Relaxed crystal structures

ScHf7N10 (Pm), relaxed in r2SCAN:
{"group": "Pm", "cell": {"a": 7.179, "b": 4.372, "c": 7.245, "beta": 89.84}, "sites": [["Sc", "1a", 0.3958, 0, 0.2086], ["Hf", "1a", 0.782, 0, 0.4004], ["Hf", "1a", 0.217, 0, 0.5964], ["Hf", "1a", 0.6, 0, 0.7888], ["Hf", "1b", 0.8999, 0.5, 0.7161], ["Hf", "1b", 0.2877, 0.5, 0.9], ["Hf", "1b", 0.7055, 0.5, 0.104], ["Hf", "1b", 0.1017, 0.5, 0.2848], ["N", "1a", 0.5021, 0, 0.5082], ["N", "1a", 0.1085, 0, 0.3218], ["N", "1a", 0.8867, 0, 0.6804], ["N", "1a", 0.3167, 0, 0.8804], ["N", "1a", 0.6793, 0, 0.1161], ["N", "1b", -0.0014, 0.5, -0.0008], ["N", "1b", 0.6128, 0.5, 0.8224], ["N", "1b", 0.3834, 0.5, 0.1753], ["N", "1b", 0.8169, 0.5, 0.387], ["N", "1b", 0.1803, 0.5, 0.6099]]}

ScHf9N12 (C2/m), relaxed in r2SCAN:
{"group": "C2/m", "cell": {"a": 5.504, "b": 9.559, "c": 10.96, "beta": 109.08}, "sites": [["Sc", "2a", 0, 0, 0], ["Hf", "2c", 0, 0, 0.5], ["Hf", "4g", 0, 0.3401, 0], ["Hf", "4h", 0, 0.3399, 0.5], ["Hf", "8j", 0.0023, 0.1669, 0.2489], ["N", "4i", 0.2378, 0, 0.3775], ["N", "4i", 0.236, 0, 0.8792], ["N", "8j", 0.2633, 0.3253, 0.38], ["N", "8j", 0.2602, 0.321, 0.879]]}

ScHf7N10 (P1), relaxed in r2SCAN:
{"group": "P1", "cell": {"a": 5.547, "b": 6.35, "c": 7.096, "alpha": 77.74, "beta": 98.39, "gamma": 73.69}, "sites": [["Sc", "1a", 0.6025, 0.7985, 0.2073], ["Hf", "1a", 0.4, 0.7005, 0.803], ["Hf", "1a", 0.1934, 0.099, 0.3942], ["Hf", "1a", -0.0108, 0.4855, -0.0155], ["Hf", "1a", 0.4, 0.198, 0.8031], ["Hf", "1a", 0.8104, 0.9151, 0.6172], ["Hf", "1a", 0.1991, 0.6021, 0.3932], ["Hf", "1a", 0.6108, 0.2981, 0.2069], ["N", "1a", 0.675, 0.3648, 0.9163], ["N", "1a", 0.1252, 0.0356, 0.6873], ["N", "1a", 0.3177, 0.6279, 0.1142], ["N", "1a", 0.8944, 0.9432, 0.326], ["N", "1a", 0.3162, 0.1599, 0.0991], ["N", "1a", 0.6867, 0.845, 0.8931], ["N", "1a", 0.4775, 0.7677, 0.4916], ["N", "1a", 0.9151, 0.4525, 0.2779], ["N", "1a", 0.1135, 0.5553, 0.705], ["N", "1a", 0.4845, 0.2442, 0.5021]]}

ScHf7N10 (Pm), relaxed in r2SCAN:
{"group": "Pm", "cell": {"a": 10.674, "b": 3.185, "c": 8.017, "beta": 122.65}, "sites": [["Sc", "1a", 0.4147, 0, 0.6194], ["Hf", "1a", 0.768, 0, 0.1836], ["Hf", "1a", 0.2343, 0, 0.82], ["Hf", "1a", 0.5856, 0, 0.3851], ["Hf", "1b", 0.9167, 0.5, 0.6225], ["Hf", "1b", 0.27, 0.5, 0.1893], ["Hf", "1b", 0.7288, 0.5, 0.8188], ["Hf", "1b", 0.0892, 0.5, 0.388], ["N", "1a", 0.1951, 0, 0.3095], ["N", "1a", 0.6263, 0, 0.8794], ["N", "1a", 0, 0, 0.5043], ["N", "1a", 0.3778, 0, 0.1267], ["N", "1a", 0.8043, 0, 0.6919], ["N", "1b", 0.6983, 0.5, 0.3143], ["N", "1b", 0.1245, 0.5, 0.8803], ["N", "1b", 0.5026, 0.5, 0.5], ["N", "1b", 0.8766, 0.5, 0.128], ["N", "1b", 0.2973, 0.5, 0.6897]]}

ScHf7N10 (P1), relaxed in r2SCAN:
{"group": "P1", "cell": {"a": 5.566, "b": 6.368, "c": 8.016, "alpha": 90, "beta": 121.09, "gamma": 73.37}, "sites": [["Sc", "1a", 0.8308, 0.7928, 0.6166], ["Hf", "1a", 0.8289, 0.2925, 0.6186], ["Hf", "1a", 0.1729, 0.2062, 0.3829], ["Hf", "1a", 0.1731, 0.7079, 0.3839], ["Hf", "1a", 0.5351, 0.6175, 0.1827], ["Hf", "1a", 0.5369, 0.115, 0.1841], ["Hf", "1a", 0.459, 0.3868, 0.817], ["Hf", "1a", 0.4655, 0.8822, 0.8166], ["N", "1a", 0.3887, 0.9032, 0.3067], ["N", "1a", 0.3942, 0.4015, 0.3103], ["N", "1a", 0.6007, 0.1042, 0.6873], ["N", "1a", 0.6008, 0.5959, 0.6875], ["N", "1a", 0.2534, 0.6887, 0.8773], ["N", "1a", 0.2467, 0.1869, 0.876], ["N", "1a", 0.752, 0.3113, 0.1241], ["N", "1a", 0.7544, 0.8124, 0.1245], ["N", "1a", 0.0014, 0.0021, 0.4991], ["N", "1a", -0.0005, 0.498, 0.4992]]}

ScHf9N12 (P2/m), relaxed in r2SCAN:
{"group": "P2/m", "cell": {"a": 10.6, "b": 3.182, "c": 8.862, "beta": 112.97}, "sites": [["Sc", "1c", 0, 0, 0.5], ["Hf", "1h", 0.5, 0.5, 0.5], ["Hf", "2m", 0.3515, 0, 0.1497], ["Hf", "2m", 0.675, 0, 0.3192], ["Hf", "2n", 0.8553, 0.5, 0.154], ["Hf", "2n", 0.1729, 0.5, 0.3208], ["N", "2m", 0.2976, 0, 0.8986], ["N", "2m", 0.0137, 0, 0.2554], ["N", "2m", 0.338, 0, 0.4155], ["N", "2n", 0.7969, 0.5, 0.8987], ["N", "2n", 0.5133, 0.5, 0.2568], ["N", "2n", 0.8343, 0.5, 0.4137]]}

ScHf8TiN12 (P2/m), relaxed in r2SCAN:
{"group": "P2/m", "cell": {"a": 10.554, "b": 3.176, "c": 8.79, "beta": 112.89}, "sites": [["Sc", "1c", 0, 0, 0.5], ["Ti", "1h", 0.5, 0.5, 0.5], ["Hf", "2m", 0.354, 0, 0.1578], ["Hf", "2m", 0.6715, 0, 0.3226], ["Hf", "2n", 0.852, 0.5, 0.1506], ["Hf", "2n", 0.1766, 0.5, 0.3245], ["N", "2m", 0.294, 0, 0.8973], ["N", "2m", 0.0158, 0, 0.2582], ["N", "2m", 0.3383, 0, 0.416], ["N", "2n", 0.7959, 0.5, 0.8968], ["N", "2n", 0.5135, 0.5, 0.2561], ["N", "2n", 0.8339, 0.5, 0.4144]]}

ScHf6Zr3N12 (P2/m), relaxed in LDA:
{"group": "P2/m", "cell": {"a": 10.524, "b": 3.155, "c": 8.762, "beta": 113.04}, "sites": [["Sc", "1c", 0, 0, 0.5], ["Zr", "1h", 0.5, 0.5, 0.5], ["Hf", "2m", 0.3495, 0, 0.1529], ["Zr", "2m", 0.6736, 0, 0.3199], ["Hf", "2n", 0.8546, 0.5, 0.1536], ["Hf", "2n", 0.1732, 0.5, 0.323], ["N", "2m", 0.2936, 0, 0.8988], ["N", "2m", 0.0142, 0, 0.2577], ["N", "2m", 0.3335, 0, 0.4126], ["N", "2n", 0.8, 0.5, 0.8989], ["N", "2n", 0.5094, 0.5, 0.2503], ["N", "2n", 0.8371, 0.5, 0.4143]]}

ScHf8TiN12 (C2/m), relaxed in LDA:
{"group": "C2/m", "cell": {"a": 5.401, "b": 9.359, "c": 10.762, "beta": 108.79}, "sites": [["Sc", "2a", 0, 0, 0], ["Ti", "2c", 0, 0, 0.5], ["Hf", "4g", 0, 0.3394, 0], ["Hf", "4h", 0, 0.3405, 0.5], ["Hf", "8j", 0, 0.1663, 0.2518], ["N", "4i", 0.2318, 0, 0.381], ["N", "4i", 0.2369, 0, 0.8779], ["N", "8j", 0.2629, 0.3284, 0.381], ["N", "8j", 0.2601, 0.3228, 0.8784]]}

ScHf8TiN12 (C2/m), relaxed in r2SCAN:
{"group": "C2/m", "cell": {"a": 5.47, "b": 9.502, "c": 10.898, "beta": 108.73}, "sites": [["Sc", "2a", 0, 0, 0], ["Ti", "2c", 0, 0, 0.5], ["Hf", "4g", 0, 0.3392, 0], ["Hf", "4h", 0, 0.3407, 0.5], ["Hf", "8j", -0.0005, 0.166, 0.2522], ["N", "4i", 0.2312, 0, 0.3807], ["N", "4i", 0.2368, 0, 0.8786], ["N", "8j", 0.2629, 0.3263, 0.3807], ["N", "8j", 0.2613, 0.3211, 0.8788]]}

ScHf8TiN12 (P-1), relaxed in r2SCAN:
{"group": "P-1", "cell": {"a": 5.507, "b": 6.353, "c": 8.788, "alpha": 90, "beta": 111.84, "gamma": 73.24}, "sites": [["Sc", "1b", 0, 0, 0.5], ["Ti", "1g", 0, 0.5, 0.5], ["Hf", "2i", 0.7056, 0.8231, 0.1542], ["Hf", "2i", 0.7065, 0.3237, 0.1539], ["Hf", "2i", 0.3487, 0.6623, 0.3232], ["Hf", "2i", 0.3473, 0.1642, 0.3234], ["N", "2i", 0.5911, 0.8517, 0.8975], ["N", "2i", 0.591, 0.3528, 0.8973], ["N", "2i", 0.0287, 0.9934, 0.2571], ["N", "2i", 0.0286, 0.4924, 0.2585], ["N", "2i", 0.6727, 0.8289, 0.4148], ["N", "2i", 0.672, 0.3351, 0.4151]]}

ScHf8TiN12 (Cm), relaxed in r2SCAN:
{"group": "Cm", "cell": {"a": 10.412, "b": 3.098, "c": 15.98, "beta": 90.82}, "sites": [["Sc", "2a", 0.3524, 0, 0.2415], ["Hf", "2a", 0.6456, 0, 0.7562], ["Hf", "2a", 0.6021, 0, 0.1314], ["Hf", "2a", 0.3965, 0, 0.8656], ["Hf", "2a", 0.6085, 0, 0.3534], ["Hf", "2a", 0.3948, 0, 0.6422], ["Hf", "2a", 0.8651, 0, 0.0408], ["Ti", "2a", 0.133, 0, 0.9502], ["Hf", "2a", 0.8711, 0, 0.4488], ["Hf", "2a", 0.1341, 0, 0.5473], ["N", "2a", 0.228, 0, 0.0772], ["N", "2a", 0.7627, 0, 0.911], ["N", "2a", 0.2265, 0, 0.4184], ["N", "2a", 0.7751, 0, 0.5816], ["N", "2a", 0.5004, 0, -0.0051], ["N", "2a", 0.4997, 0, 0.5015], ["N", "2a", 0.704, 0, 0.2448], ["N", "2a", 0.2927, 0, 0.7501], ["N", "2a", 0.9625, 0, 0.1589], ["N", "2a", 0.0411, 0, 0.8354], ["N", "2a", 0.9639, 0, 0.3345], ["N", "2a", 0.043, 0, 0.6669]]}
